Relaxed surfaces of SiRe2Al2Au4 (I4/mmm)

Miller indices refer to the conventional cell with roughly a = 3.0 Å, c = 30.5 Å. A slab's termination, or an adsorbate's site, needn't be the most stable one. Unless it was free, the lattice is the bulk crystal's, which may come from another functional.

A (001) slab (2 Al, 4 Au, 2 Re and 1 Si atoms), relaxed in RPBE with the first 4 atoms held:
9
Lattice="3.0656 0 0 0 3.0656 0 0 0 27.8082" pbc="T T F"
Au 0 0 6.063
Au 1.533 1.533 8.01
Au 0 0 10.087
Al 1.533 1.533 11.709
Re 0 0 13.292
Si 1.533 1.533 14.687
Re 0 0 16.06
Al 1.533 1.533 17.724
Au 0 0 19.344

A (001) slab with CO2H added as an adsorbate (8 Al, 16 Au, 1 C, 1 H, 2 O, 8 Re and 4 Si atoms), relaxed in RPBE with the first 20 atoms held:
40
Lattice="6.1312 0 0 0 6.1312 0 0 0 27.8082" pbc="T T F"
Au 0 0 5.952
Au 3.066 0 5.952
Au 0 3.066 5.952
Au 3.066 3.066 5.952
Al 1.533 1.533 7.572
Al 4.598 1.533 7.572
Al 1.533 4.598 7.572
Al 4.598 4.598 7.572
Re 0 0 9.239
Re 3.066 0 9.239
Re 0 3.066 9.239
Re 3.066 3.066 9.239
Si 1.533 1.533 10.615
Si 4.598 1.533 10.615
Si 1.533 4.598 10.615
Si 4.598 4.598 10.615
Re 0 0 12.009
Re 3.066 0 12.009
Re 0 3.066 12.009
Re 3.066 3.066 12.009
Al 1.531 1.531 13.607
Al 4.6 1.531 13.607
Al 1.53 4.6 13.605
Al 4.601 4.6 13.605
Au 0 3.068 15.23
Au 3.066 3.066 15.218
Au 0 6.126 15.21
Au 3.066 6.128 15.226
Au 1.491 1.487 17.299
Au 4.64 1.487 17.299
Au 1.495 4.649 17.317
Au 4.636 4.649 17.317
Au 3.066 3.066 19.143
Au 3.066 0.016 19.227
Au 0 3.068 19.192
Au 0 0.163 19.607
C 0 5.765 21.641
O 0 4.608 21.994
H 0 1.499 22.078
O 0 0.643 22.547

A (001) slab with CO2H added as an adsorbate (8 Al, 16 Au, 1 C, 1 H, 2 O, 8 Re and 4 Si atoms), relaxed in RPBE with the first 16 atoms held:
40
Lattice="6.1312 0 0 0 6.1312 0 0 0 27.8082" pbc="T T F"
Au 0 0 6.063
Au 3.066 0 6.063
Au 0 3.066 6.063
Au 3.066 3.066 6.063
Au 1.533 1.533 8.01
Au 4.598 1.533 8.01
Au 1.533 4.598 8.01
Au 4.598 4.598 8.01
Au 0 0 10.087
Au 3.066 0 10.087
Au 0 3.066 10.087
Au 3.066 3.066 10.087
Al 1.533 1.533 11.709
Al 4.598 1.533 11.709
Al 1.533 4.598 11.709
Al 4.598 4.598 11.709
Re 0 6.129 13.246
Re 3.066 0.002 13.313
Re 0 3.066 13.312
Re 3.066 3.064 13.292
Si 1.485 1.484 14.694
Si 4.646 1.484 14.695
Si 1.479 4.647 14.694
Si 4.653 4.647 14.694
Re 0 3.06 16.042
Re 3.066 3.072 15.991
Re 3.065 6.122 16.039
Re 0.001 0.008 16.218
Al 1.566 1.549 17.714
Al 4.565 1.547 17.713
Al 1.552 4.575 17.718
Al 4.58 4.577 17.717
Au 6.13 3.028 19.279
Au 3.068 6.117 19.308
Au 3.066 3.064 19.361
Au 0.003 6.123 19.415
C 0.019 5.796 21.562
H 0.044 1.559 21.863
O 0.011 4.672 22.009
O 0.041 0.738 22.39

A (001) slab (8 Al, 16 Au, 8 Re and 4 Si atoms), relaxed in RPBE with the first 20 atoms held:
36
Lattice="6.1312 0 0 0 6.1312 0 0 0 27.8082" pbc="T T F"
Au 0 0 5.952
Au 3.066 0 5.952
Au 0 3.066 5.952
Au 3.066 3.066 5.952
Al 1.533 1.533 7.572
Al 4.598 1.533 7.572
Al 1.533 4.598 7.572
Al 4.598 4.598 7.572
Re 0 0 9.239
Re 3.066 0 9.239
Re 0 3.066 9.239
Re 3.066 3.066 9.239
Si 1.533 1.533 10.615
Si 4.598 1.533 10.615
Si 1.533 4.598 10.615
Si 4.598 4.598 10.615
Re 0 0 12.009
Re 3.066 0 12.009
Re 0 3.066 12.009
Re 3.066 3.066 12.009
Al 1.533 1.533 13.6
Al 4.598 1.533 13.6
Al 1.533 4.598 13.6
Al 4.598 4.598 13.6
Au 0 0 15.21
Au 0 3.066 15.212
Au 3.066 3.066 15.214
Au 3.066 6.131 15.212
Au 1.533 1.533 17.285
Au 4.598 1.533 17.285
Au 1.532 4.6 17.288
Au 4.599 4.6 17.288
Au 0 0.005 19.23
Au 3.066 0.002 19.228
Au 0 3.065 19.228
Au 3.066 3.065 19.228

A (001) slab with CO2H added as an adsorbate (8 Al, 16 Au, 1 C, 1 H, 2 O, 8 Re and 4 Si atoms), relaxed in RPBE with the first 16 atoms held:
40
Lattice="6.1312 0 0 0 6.1312 0 0 0 27.8082" pbc="T T F"
Au 0 0 6.063
Au 3.066 0 6.063
Au 0 3.066 6.063
Au 3.066 3.066 6.063
Au 1.533 1.533 8.01
Au 4.598 1.533 8.01
Au 1.533 4.598 8.01
Au 4.598 4.598 8.01
Au 0 0 10.087
Au 3.066 0 10.087
Au 0 3.066 10.087
Au 3.066 3.066 10.087
Al 1.533 1.533 11.709
Al 4.598 1.533 11.709
Al 1.533 4.598 11.709
Al 4.598 4.598 11.709
Re 0.001 0.001 13.269
Re 0.007 3.066 13.302
Re 3.058 3.065 13.305
Re 3.065 6.13 13.272
Si 4.598 1.429 14.687
Si 1.533 1.453 14.703
Si 1.53 4.677 14.702
Si 4.601 4.701 14.686
Re 3.104 3.067 15.966
Re 6.093 3.063 15.967
Re 0.008 0 16.178
Re 3.058 6.129 16.18
Al 1.534 1.637 17.679
Al 4.599 1.569 17.722
Al 1.531 4.492 17.68
Al 4.601 4.561 17.724
Au 0.034 0.001 19.243
Au 3.033 6.13 19.239
Au 3.089 3.065 19.349
Au 6.108 3.062 19.352
O 0.386 6.119 21.505
O 2.693 6.124 21.494
C 1.541 6.121 22.027
H 1.547 6.121 23.139

A (001) slab with CO2H added as an adsorbate (8 Al, 16 Au, 1 C, 1 H, 2 O, 8 Re and 4 Si atoms), relaxed in RPBE with the first 20 atoms held:
40
Lattice="6.1312 0 0 0 6.1312 0 0 0 27.8082" pbc="T T F"
Au 0 0 5.952
Au 3.066 0 5.952
Au 0 3.066 5.952
Au 3.066 3.066 5.952
Al 1.533 1.533 7.572
Al 4.598 1.533 7.572
Al 1.533 4.598 7.572
Al 4.598 4.598 7.572
Re 0 0 9.239
Re 3.066 0 9.239
Re 0 3.066 9.239
Re 3.066 3.066 9.239
Si 1.533 1.533 10.615
Si 4.598 1.533 10.615
Si 1.533 4.598 10.615
Si 4.598 4.598 10.615
Re 0 0 12.009
Re 3.066 0 12.009
Re 0 3.066 12.009
Re 3.066 3.066 12.009
Al 1.533 1.543 13.612
Al 4.598 1.527 13.609
Al 1.533 4.588 13.612
Al 4.598 4.604 13.609
Au 3.085 3.065 15.238
Au 6.112 3.065 15.238
Au 0.009 6.131 15.205
Au 3.056 6.131 15.205
Au 1.533 1.484 17.288
Au 4.598 1.451 17.328
Au 1.533 4.645 17.287
Au 4.598 4.678 17.327
Au 0.006 3.065 19.151
Au 3.06 3.065 19.151
Au 3.085 -0.001 19.36
Au 6.112 -0.001 19.36
O 0.38 6.125 21.592
O 2.686 6.125 21.592
C 1.533 6.124 22.118
H 1.533 6.121 23.23
